Relaxed structures: InAs/InAs0.8125Sb0.1875 on InAs0.8125Sb0.1875(001)

Each layer is strained to the substrate's lattice, and an alloy is one quasirandom cell.

A superlattice of the two layers (As44In48Sb4), relaxed in r2SCAN:
96
Lattice="8.7243 0 0 0 8.7243 0 0 0 36.4734" pbc="T T T"
In 0 0.007 0.742
In 0 4.355 0.742
In 4.362 0.09 0.783
In 4.362 4.272 0.783
As 2.171 0.019 2.265
As 6.554 0.019 2.265
As 2.171 4.343 2.265
As 6.554 4.343 2.265
In 2.186 6.543 3.746
In 6.538 6.543 3.746
In 2.162 2.181 3.787
In 6.563 2.181 3.787
As 0 6.543 5.248
As 0 2.181 5.301
As 4.362 2.181 5.263
As 4.362 6.543 5.255
In 0 4.375 6.772
In 4.362 4.364 6.763
In 0 8.711 6.772
In 4.362 8.723 6.763
As 2.183 4.366 8.268
As 6.541 4.366 8.268
As 2.183 8.721 8.268
As 6.541 8.721 8.268
In 2.181 2.181 9.766
In 6.544 2.181 9.766
In 2.182 6.543 9.771
In 6.542 6.543 9.771
As 0 2.181 11.272
As 4.362 2.181 11.269
As 0 6.543 11.272
As 4.362 6.543 11.268
In 0 -0.001 12.775
In 0 4.363 12.775
In 4.362 4.365 12.768
In 4.362 8.721 12.768
As 2.185 4.367 14.272
As 6.539 4.367 14.272
As 2.185 8.719 14.272
As 6.539 8.719 14.272
In 2.197 2.181 15.763
In 6.527 2.181 15.763
In 2.183 6.543 15.783
In 6.541 6.543 15.783
As 0 2.181 17.233
As 4.362 2.181 17.285
As 0 6.543 17.288
As 4.362 6.543 17.291
In 0 0.028 18.757
In 4.362 0.001 18.79
In 0 4.334 18.757
In 4.362 4.361 18.79
As 2.168 0.024 20.276
As 6.557 0.024 20.276
As 2.168 4.338 20.276
As 6.557 4.338 20.276
In 2.102 6.543 21.732
In 6.623 6.543 21.732
In 2.188 2.181 21.823
In 6.536 2.181 21.823
As 0 2.181 23.311
As 0 6.543 23.31
As 4.362 2.181 23.361
Sb 4.362 6.543 23.354
In 0 0.003 24.812
In 0 4.359 24.812
In 4.362 0.086 24.966
In 4.362 4.276 24.966
As 2.126 0.014 26.392
As 6.598 0.014 26.392
As 2.126 4.349 26.392
As 6.598 4.349 26.392
In 2.076 2.181 27.907
In 6.649 2.181 27.907
In 2.089 6.543 27.889
In 6.635 6.543 27.889
As 0 2.181 29.506
Sb 4.362 2.181 29.51
As 0 6.543 29.505
Sb 4.362 6.543 29.51
In 0 0.013 31.016
In 0 4.349 31.016
In 4.362 -0.001 31.226
In 4.362 4.363 31.226
As 2.117 0.018 32.622
As 6.607 0.018 32.622
As 2.117 4.344 32.622
As 6.607 4.344 32.622
In 2.061 6.543 34.089
In 6.663 6.543 34.089
In 2.148 2.181 34.166
In 6.576 2.181 34.166
As 4.362 2.181 35.647
As 0 2.181 35.708
As 0 6.543 35.717
Sb 4.362 6.543 35.651
